Relaxed surfaces of Ho2Pd2Pb (Cmmm)

Miller indices refer to the conventional cell with roughly a = 4.3 Å, b = 14.6 Å, c = 3.6 Å. A slab's termination, or an adsorbate's site, needn't be the most stable one. Unless it was free, the lattice is the bulk crystal's, which may come from another functional.

A (010) slab (2 Ho, 1 Pb and 2 Pd atoms), relaxed in RPBE with the first 3 atoms held:
5
Lattice="3.6224 0 0 0 4.3763 0 0 0 20.7815" pbc="T T F"
Ho 0 0 6.596
Pd 1.811 2.188 7.124
Pd 1.811 0 8.957
Ho 0 2.188 9.763
Pb 1.811 0 11.923

A (010) slab with CO added as an adsorbate (1 C, 4 Ho, 1 O, 2 Pb and 4 Pd atoms), relaxed in RPBE with the first 4 atoms held:
12
Lattice="3.6224 4.3763 0 -3.6224 4.3763 0 0 0 20.7815" pbc="T T F"
Pb -1.811 4.376 6.352
Pb 1.811 4.376 6.352
Ho 0 2.188 8.493
Ho 0 6.564 8.493
Pd -1.815 4.387 9.331
Pd 1.815 4.387 9.331
Pd -1.587 2.183 11.131
Pd 1.587 2.183 11.131
Ho 0 4.559 11.692
Ho 0 8.516 11.746
C 0 2.298 12.673
O 0 1.309 13.473

A (010) slab with CO added as an adsorbate (1 C, 4 Ho, 1 O, 2 Pb and 4 Pd atoms), relaxed in RPBE with the first 4 atoms held:
12
Lattice="3.6224 4.3763 0 -3.6224 4.3763 0 0 0 20.7815" pbc="T T F"
Pb -1.811 4.376 6.352
Pb 1.811 4.376 6.352
Ho 0 2.188 8.493
Ho 0 6.564 8.493
Pd -1.824 4.337 9.346
Pd 1.824 4.391 9.31
Pd 1.494 2.183 11.022
Pd -1.487 2.178 11.142
Ho 0.001 4.636 11.716
Ho -0.039 8.503 11.795
C 0.965 6.444 12.937
O 1.008 7.497 13.627

A (010) slab with CO added as an adsorbate (1 C, 4 Ho, 1 O, 2 Pb and 4 Pd atoms), relaxed in RPBE with the first 4 atoms held:
12
Lattice="3.6224 4.3763 0 -3.6224 4.3763 0 0 0 20.7815" pbc="T T F"
Pb -1.811 4.376 6.352
Pb 1.811 4.376 6.352
Ho 0 2.188 8.493
Ho 0 6.564 8.493
Pd 1.798 4.263 9.378
Pd -1.824 4.491 9.378
Pd -1.596 2.189 11.053
Pd 1.53 2.189 11.468
Ho -0.005 4.607 11.59
Ho -0.005 8.524 11.589
C 1.691 2.196 13.39
O 1.672 2.2 14.567
